Relaxed crystal structures

Cu2CdTiSe4 (I-42m), relaxed in r2SCAN+rVV10:
{"group": "I-42m", "cell": {"a": 5.739, "c": 11.146}, "sites": [["Cu", "4d", 0, 0.5, 0.25], ["Cd", "2a", 0, 0, 0], ["Ti", "2b", 0, 0, 0.5], ["Se", "8i", 0.2674, 0.2674, 0.1346]]}

Cu2CdTiSe4 (P-42m), relaxed in r2SCAN+rVV10:
{"group": "P-42m", "cell": {"a": 5.702, "c": 5.821}, "sites": [["Ti", "1a", 0, 0, 0], ["Cu", "2e", 0.5, 0, 0], ["Cd", "1b", 0.5, 0.5, 0.5], ["Se", "4n", 0.2396, 0.2396, 0.2362]]}

BeCdSi2As4 (Pc), relaxed in r2SCAN+rVV10:
{"group": "Pn", "cell": {"a": 7.842, "b": 6.707, "c": 6.432, "beta": 89.96}, "sites": [["Cd", "2a", 0, 0.8405, 0], ["Si", "2a", 0.0011, 0.1816, 0.4946], ["Be", "2a", 0.2519, 0.3395, -0.0037], ["Si", "2a", 0.7486, 0.334, 0.9957], ["As", "2a", 0.236, 0.345, 0.3494], ["As", "2a", 0.7647, 0.3516, 0.3643], ["As", "2a", 0.0075, 0.2064, 0.8626], ["As", "2a", 0.9936, 0.8397, 0.4039]]}

MgCdSi2As4 (Pc), relaxed in r2SCAN+rVV10:
{"group": "Pn", "cell": {"a": 8.271, "b": 6.852, "c": 6.637, "beta": 90.03}, "sites": [["Cd", "2a", 0, 0.8413, 0], ["Si", "2a", 0.0049, 0.1806, 0.4984], ["Mg", "2a", 0.2576, 0.3395, -0.0019], ["Si", "2a", 0.7524, 0.3198, 0.9988], ["As", "2a", 0.2354, 0.3526, 0.3893], ["As", "2a", 0.7703, 0.3101, 0.3549], ["As", "2a", 0.9897, 0.199, 0.8544], ["As", "2a", 0.0193, 0.8513, 0.397]]}

MgCdSi2As4 (P2221), relaxed in r2SCAN+rVV10:
{"group": "P222_1", "cell": {"a": 5.893, "b": 10.769, "c": 5.906}, "sites": [["Cd", "2c", 0, 0.1283, 0.25], ["Mg", "2d", 0.5, 0.3771, 0.25], ["Si", "2c", 0, 0.6242, 0.25], ["Si", "2d", 0.5, 0.8747, 0.25], ["As", "2a", 0.2879, 0, 0], ["As", "2b", 0.2126, 0.5, 0], ["As", "4e", 0.7459, 0.7468, 0.0386]]}
